RbNaAg4Au2S4 (C2/m)

This crystal was derived from RbAg2AuS2 (C2/m; itself a constructed crystal) by replacing 50% of the Rb by Na in an ordered pattern.

How was it computed?
Our DFT code relaxed the cell in HSE06, with our DFT code's soft PAW datasets, plane waves to 420 eV, Gaussian smearing of 0.02 eV, and energies, forces and stresses corrected to twice the k-points along each axis by r2SCAN's change. A copy was also relaxed with r2SCAN (our DFT code).

Computing times, on virtual CPUs of a shared AMD EPYC server
Method | k-points | One run
HSE06 (our DFT code) | 4×4×4 | 98 s on 4 CPUs
r2SCAN (our DFT code) | 5×5×5 | 2.4 min on 1 CPU
r2SCAN+D3(BJ) (VASP) | 5×5×5 | not given
mTASK (VASP) | 5×5×5 | not given
HSE12 (our DFT code) | 3×3×3 | 99 s on 2 CPUs
One run is the wall time to compute the 12-atom cell from scratch, at fixed geometry with those k-points, plus any analysis of its bands, orbitals and charges, which differs between methods. Semilocal runs correct the energies, forces and stresses of HSE06 (our DFT code) and HSE12 (our DFT code) for a coarse k-mesh, and a single run's time leaves them out.

A machine-learned potential finds that this structure, once disturbed, distorts and gains at least 16 meV per atom. The formation energy's elemental references include the S8 molecule.

Where are the atoms?
The crystal is monoclinic (C2/m). Its primitive cell in extended XYZ format, in Å:
12
Lattice="0 -5.7274 0 -5.358 2.8637 -5.8548 5.3821 -2.8637 -5.5618" pbc="T T T"
S -1.628 -2.864 -4.526
S 3.783 -5.727 -4.382
S -3.759 0 -7.034
S 1.653 -2.864 -6.89
Na 0 0 0
Rb 0.012 0 -5.708
Ag -2.679 -1.432 -2.927
Ag 2.691 -4.296 -2.781
Ag -2.679 1.432 -2.927
Ag 2.691 -1.432 -2.781
Au -0.01 -2.864 -2.849
Au 0.034 -2.864 -8.567

What is known of its stability?
At 0 K, HSE06 finds it unstable, with imaginary vibration at the zone centre (down to 85i cm⁻¹).

What does the calculation predict?
Band gap (eV): HSE06 gives 2.48, r2SCAN gives 1.74
Formation energy (eV/atom): HSE06 gives −0.441, r2SCAN gives −0.451
Volume per atom (Å³): HSE06 gives 29.26, r2SCAN gives 26.77
Harmonic-mean electron mass (m_e): r2SCAN gives 0.360

In HSE06 the gap is indirect. mTASK in the program VASP disagrees on the harmonic-mean electron mass, giving 0.570 m_e.